Relaxed crystal structures

Cr6O11 (P-1), relaxed in r2SCAN+U+rVV10:
{"group": "P-1", "cell": {"a": 5.325, "b": 6.919, "c": 9.376, "alpha": 89.78, "beta": 81.26, "gamma": 72.42}, "sites": [["Cr", "2i", 0.1723, 0.3083, 0.0613], ["Cr", "2i", 0.1809, 0.8087, 0.0596], ["Cr", "2i", 0.2291, 0.3597, 0.4137], ["Cr", "2i", 0.2315, 0.8603, 0.4127], ["Cr", "2i", 0.3085, 0.4307, 0.7591], ["Cr", "2i", 0.3137, 0.924, 0.761], ["O", "2i", 0.0138, 0.0926, 0.1123], ["O", "2i", 0.0549, 0.4252, 0.2489], ["O", "2i", 0.1008, 0.6397, 0.4743], ["O", "2i", 0.1245, 0.9846, 0.6041], ["O", "2i", 0.1805, 0.2073, 0.853], ["O", "2i", 0.2162, 0.5451, 0.9644], ["O", "2i", 0.3413, 0.737, 0.2207], ["O", "2i", 0.3588, 0.0794, 0.3505], ["O", "2i", 0.4077, 0.2996, 0.5754], ["O", "2i", 0.4384, 0.6434, 0.6984], ["O", "2i", 0.4744, 0.8355, 0.9313]]}

Fe21O23 (P1), relaxed in r2SCAN+U+rVV10:
{"group": "P1", "cell": {"a": 6.838, "b": 8.006, "c": 9.629, "alpha": 82.28, "beta": 73.1, "gamma": 64.47}, "sites": [["Fe", "1a", 0, 0, 0], ["Fe", "1a", 0.0154, 0.4383, 0.3546], ["Fe", "1a", 0.065, 0.879, 0.709], ["Fe", "1a", 0.1018, 0.313, 0.0541], ["Fe", "1a", 0.1659, 0.7366, 0.4004], ["Fe", "1a", 0.2529, 0.6141, 0.0991], ["Fe", "1a", 0.2873, 0.0574, 0.4436], ["Fe", "1a", 0.3354, 0.476, 0.7895], ["Fe", "1a", 0.386, 0.9027, 0.1414], ["Fe", "1a", 0.4133, 0.3569, 0.4827], ["Fe", "1a", 0.4571, 0.8027, 0.8232], ["Fe", "1a", 0.5128, 0.2206, 0.1806], ["Fe", "1a", 0.5508, 0.6487, 0.5213], ["Fe", "1a", 0.5761, 0.0978, 0.8768], ["Fe", "1a", 0.6687, 0.9645, 0.5784], ["Fe", "1a", 0.7313, 0.3954, 0.9248], ["Fe", "1a", 0.7686, 0.8168, 0.2719], ["Fe", "1a", 0.8183, 0.2621, 0.6248], ["Fe", "1a", 0.8394, 0.7084, 0.9726], ["Fe", "1a", 0.8884, 0.1369, 0.3134], ["Fe", "1a", 0.9448, 0.5588, 0.6691], ["O", "1a", 0.0181, 0.4521, 0.879], ["O", "1a", 0.0837, 0.8558, 0.2013], ["O", "1a", 0.1093, 0.2976, 0.5468], ["O", "1a", 0.1575, 0.746, 0.9079], ["O", "1a", 0.2005, 0.178, 0.2455], ["O", "1a", 0.2337, 0.6054, 0.6064], ["O", "1a", 0.299, 0.0545, 0.9605], ["O", "1a", 0.3194, 0.471, 0.2893], ["O", "1a", 0.3738, 0.8975, 0.6299], ["O", "1a", 0.3993, 0.3651, 0.9897], ["O", "1a", 0.4307, 0.8115, 0.3427], ["O", "1a", 0.5353, 0.2214, 0.6637], ["O", "1a", 0.5331, 0.6556, 0.0104], ["O", "1a", 0.5771, 0.0899, 0.3814], ["O", "1a", 0.6553, 0.517, 0.7183], ["O", "1a", 0.6847, 0.9569, 0.0848], ["O", "1a", 0.7309, 0.393, 0.437], ["O", "1a", 0.775, 0.833, 0.7671], ["O", "1a", 0.8412, 0.24, 0.1134], ["O", "1a", 0.8567, 0.715, 0.4629], ["O", "1a", 0.86, 0.1458, 0.8181], ["O", "1a", 0.9755, 0.5603, 0.1517], ["O", "1a", 0.9887, 0.0193, 0.5045]]}
